Relaxed structures from a DFT study of the etch step (*O)2Si(OH)2 + H2O(g) → (*O)Si(OH)3 + *OH (H2O breaking the Si-O back bond, with a neighbouring group of the surface as the proton's relay; once the site has reacted with 1 H2O) on amorphous SiO2 with 4.1 OH per nm²

They can include metastable forms, forms that only their symmetry keeps from distorting, and reference structures, such as a clean host or a free molecule. Many lattices were held, and may come from another functional. Learned potentials proposed many of the starting structures, and made any amorphous part.

A slab (16 H, 62 O and 29 Si atoms), relaxed in r2SCAN+rVV10 with the first 34 atoms held:
107
Lattice="12.0481 0 0 -0.1842 12.0409 0 0 0 25" pbc="T T F"
H 6.5 8.5 6
H 1.4 2.37 6.22
H 5.89 4.25 6.19
H 11.44 11.55 6.24
O 0.27 11.59 6.62
O 0.77 2.23 6.93
O 8.16 3.64 7.09
H 10.63 4.23 7.21
Si 6.61 3.96 7.44
Si 6.57 8.68 7.45
Si 0.77 0.76 7.65
O 7.19 10.18 7.74
H 2.94 4.14 7.88
Si 9.44 3.98 8.03
O 7.55 7.55 8.09
O 5.08 8.57 8.09
O 2.24 0.4 8.21
O 5.94 2.67 8.15
O 6.49 5.18 8.48
O 9.14 0.08 8.7
O 11.7 0.87 8.78
O 9.07 5.37 8.81
O 3.88 10.75 8.88
O 9.7 2.68 8.95
Si 7.65 6.18 8.97
Si 7.95 10.88 9
Si 10.2 1.18 9.3
Si 4.28 9.27 9.31
Si 3.33 0.06 9.35
O 8.81 9.66 9.65
O 2.97 8.44 9.83
O 6.86 11.43 10.1
O 5.33 9.28 10.56
O 2.31 11.82 10.69
Si 2.982 4.28 9.34
O 2.891 5.87 9.52
O 4.463 1.171 9.656
Si 5.35 2.523 9.662
O 4.375 3.764 9.977
O 1.803 3.536 10.171
O 7.312 6.44 10.527
Si 2.89 7.035 10.607
O 6.515 2.612 10.789
O 10.303 1.05 10.904
Si 9.197 9.47 11.215
O 1.515 6.969 11.44
O 11.661 3.217 11.46
O 4.234 6.987 11.522
O 10.679 9.981 11.542
Si 1.215 3.279 11.663
O 9.06 7.924 11.685
Si 7.082 11.463 11.719
O 8.997 3.151 11.784
Si 10.401 2.327 11.912
Si 5.013 8.378 11.891
Si 7.558 2.419 12.014
Si 7.688 7.074 11.955
O 7.911 0.845 12.09
O 8.143 10.313 12.088
Si 1.994 0.244 12.158
O 1.844 1.879 12.243
H 10.826 6.747 12.177
O 11.328 6.005 12.547
O 6.453 7.986 12.509
O 0.38 11.626 12.487
O 1.49 4.587 12.632
Si 0.906 6.12 12.675
O 5.836 11.27 12.731
O 3.982 9.185 12.814
Si 11.318 10.552 12.92
O 8 5.976 13.087
O 2.835 11.625 13.227
O 10.713 1.838 13.412
O 7.014 2.814 13.483
O 11.886 9.234 13.676
Si 3.369 10.234 13.884
O 10.224 11.298 13.862
O 1.26 6.977 14.01
H 10.462 5.581 14.096
Si 5.928 11.287 14.395
Si 10.188 0.746 14.493
Si 8.444 6.276 14.629
Si 0.929 8.468 14.604
H 7.425 9.598 14.624
O 2.224 9.423 14.669
O 8.416 7.889 14.794
O 6.153 0.763 14.925
O 8.687 1.172 14.858
Si 7.255 1.945 14.864
O 9.889 5.573 14.89
O 7.219 10.493 14.934
O 4.544 10.623 14.909
H 8.976 8.352 15.469
O 7.428 5.567 15.694
O 11.102 0.712 15.834
H 7.222 3.855 16.022
O 7.111 2.894 16.141
H 6.742 6.129 16.065
O 0.387 8.278 16.097
H 10.109 10.102 16.327
H 10.962 1.401 16.488
H 10.54 6.195 16.535
O 9.961 9.169 16.521
Si 11.184 8.258 17.133
O 10.623 6.76 17.322
O 11.604 8.914 18.547
H 0.298 8.54 19.027
